Relaxed structures: Im-3m Na(110) on Pnma GdAlO3(100)

6 cells of Na(110) on 2 of GdAlO3(100), with [1-1-1] along [010]; the film is strained by +2.2% and +1.8% in the plane and −1.4% along its normal. The learned potential PET-MAD placed the film on the substrate, for up to three pairs of terminations. DFT then relaxed up to 6 Å on each side of the interface, with the rest of the substrate held and the rest of the film rigid, and the same atoms of each slab alone.

The interface (Al28Gd28Na24O84), relaxed in r2SCAN+rVV10:
164
Lattice="0 7.4027 0 -10.4287 0 0 0 0 43.2" pbc="T T F"
O -6.869 0.119 7.418
O -1.654 0.119 7.418
O -6.869 3.584 7.415
O -1.655 3.584 7.415
O -9.993 1.851 8.149
O -4.779 1.851 8.149
Gd -7.657 5.554 8.098
Gd -2.443 5.554 8.098
Al -5.338 0.094 8.416
Al -0.124 0.094 8.416
Al -5.339 3.608 8.414
Al -0.125 3.608 8.414
O -5.447 5.552 8.371
O -0.232 5.552 8.371
Gd -7.784 1.854 8.475
Gd -2.57 1.854 8.475
O -8.92 3.995 9.358
O -3.705 3.995 9.358
O -8.919 7.107 9.359
O -3.705 7.107 9.359
O -6.265 0.312 9.962
O -1.051 0.312 9.962
O -6.267 3.387 9.959
O -1.053 3.387 9.959
Gd -10.316 5.552 10.696
Gd -5.101 5.552 10.696
O -8.257 1.851 10.856
O -3.042 1.851 10.856
Al -7.825 0.015 10.951
Al -2.61 0.015 10.951
Al -7.824 3.687 10.951
Al -2.61 3.687 10.951
O -7.402 5.552 11.032
O -2.187 5.552 11.032
Gd -5.258 1.851 11.256
Gd -0.043 1.851 11.256
O -9.33 4.015 12.069
O -4.116 4.015 12.069
O -9.33 7.088 12.069
O -4.116 7.088 12.069
O -6.751 0.315 12.522
O -1.537 0.315 12.522
O -6.75 3.385 12.52
O -1.536 3.385 12.52
Gd -7.871 5.552 13.387
Gd -2.657 5.552 13.387
O -10.032 1.851 13.52
O -4.817 1.851 13.52
Al -5.214 0 13.602
Al 0 0 13.602
Al -5.214 3.701 13.602
Al 0 3.701 13.602
O -5.611 5.552 13.684
O -0.397 5.552 13.684
Gd -7.772 1.851 13.818
Gd -2.558 1.851 13.818
O -8.94 4.001 14.732
O -3.725 4.001 14.732
O -8.94 7.103 14.732
O -3.725 7.103 14.732
O -6.332 0.3 15.111
O -1.118 0.3 15.111
O -6.332 3.401 15.111
O -1.118 3.401 15.111
Gd -10.379 5.552 16.026
Gd -5.165 5.552 16.026
Al -7.822 0 16.241
Al -2.607 0 16.241
O -8.218 1.851 16.16
O -3.004 1.851 16.16
Al -7.822 3.701 16.241
Al -2.607 3.701 16.241
O -7.425 5.552 16.323
O -2.21 5.552 16.323
Gd -5.264 1.851 16.457
Gd -0.05 1.851 16.457
O -9.311 4.001 17.371
O -4.096 4.001 17.371
O -9.311 7.103 17.371
O -4.096 7.103 17.371
O -6.704 0.3 17.75
O -1.489 0.3 17.75
O -6.704 3.401 17.75
O -1.489 3.401 17.75
Gd -7.871 5.552 18.665
Gd -2.657 5.552 18.665
O -10.032 1.851 18.799
O -4.817 1.851 18.799
Al -5.214 0 18.88
Al 0 0 18.88
Al -5.214 3.701 18.88
Al 0 3.701 18.88
O -5.611 5.552 18.962
O -0.397 5.552 18.962
Gd -7.772 1.851 19.096
Gd -2.558 1.851 19.096
O -8.926 3.994 19.994
O -3.715 3.998 20
O -8.926 7.11 19.992
O -3.716 7.107 20.002
O -6.327 0.293 20.413
O -1.114 0.294 20.415
O -6.326 3.408 20.413
O -1.114 3.408 20.415
Gd -10.39 5.552 21.26
Gd -5.172 5.552 21.259
O -8.201 1.851 21.466
O -2.995 1.851 21.461
Al -7.822 3.707 21.535
Al -2.607 3.707 21.542
Al -7.822 7.396 21.533
Al -2.607 7.398 21.544
O -7.426 5.551 21.61
O -2.211 5.553 21.617
Gd -5.287 1.848 21.777
Gd -0.072 1.851 21.782
O -9.345 4 22.585
O -4.125 4.011 22.602
O -9.348 7.107 22.578
O -4.126 7.092 22.606
O -6.713 0.269 23.127
O -1.511 0.282 23.136
O -6.714 3.429 23.128
O -1.511 3.423 23.135
Gd -7.883 5.55 23.977
Gd -2.648 5.554 23.997
O -10.141 1.852 24.098
O -4.93 1.851 24.092
Al -10.335 3.763 24.116
Al -5.112 3.756 24.119
Al -10.332 7.347 24.112
Al -5.113 7.345 24.13
O -0.411 5.556 24.316
Gd -7.885 1.845 24.428
O -5.654 5.548 24.376
Gd -2.689 1.853 24.451
O -8.87 3.858 25.197
O -3.653 3.884 25.226
O -8.86 7.244 25.177
O -3.646 7.225 25.228
Na -5.098 5.479 26.674
Na -9.614 5.606 26.727
Na -9.891 1.996 26.905
Na -2.513 0.019 27.358
Na -5.706 1.698 27.387
Na -2.547 3.699 27.367
Na -7.781 0.111 29.83
Na -7.67 3.82 29.759
Na -0.751 5.214 30.031
Na -0.798 1.503 30.091
Na -4.338 6.347 30.132
Na -4.224 2.678 30.266
Na -2.527 0.215 32.969
Na -6.003 1.448 32.969
Na -9.479 2.682 32.969
Na -2.527 3.916 32.969
Na -6.003 5.15 32.969
Na -9.479 6.383 32.969
Na -7.741 0.219 35.882
Na -0.788 1.452 35.882
Na -4.265 2.686 35.882
Na -7.741 3.92 35.882
Na -0.788 5.154 35.882
Na -4.265 6.388 35.882

The strained slab of Im-3m Na(110) alone (Na24), relaxed in r2SCAN+rVV10:
24
Lattice="0 7.4027 0 -10.4287 0 0 0 0 22.4" pbc="T T F"
Na -9.446 6.415 6.849
Na -2.497 0.245 6.86
Na -5.979 1.47 6.853
Na -9.444 2.716 6.859
Na -2.497 3.946 6.861
Na -5.974 5.164 6.858
Na -7.716 0.238 9.719
Na -0.766 1.49 9.721
Na -4.243 2.7 9.717
Na -7.714 3.942 9.726
Na -0.76 5.191 9.719
Na -4.236 6.398 9.72
Na -2.497 0.233 12.638
Na -5.973 1.466 12.638
Na -9.449 2.7 12.638
Na -2.497 3.934 12.638
Na -5.973 5.168 12.638
Na -9.449 6.401 12.638
Na -7.711 0.236 15.551
Na -0.758 1.47 15.551
Na -4.235 2.704 15.551
Na -7.711 3.938 15.551
Na -0.758 5.172 15.551
Na -4.235 6.405 15.551
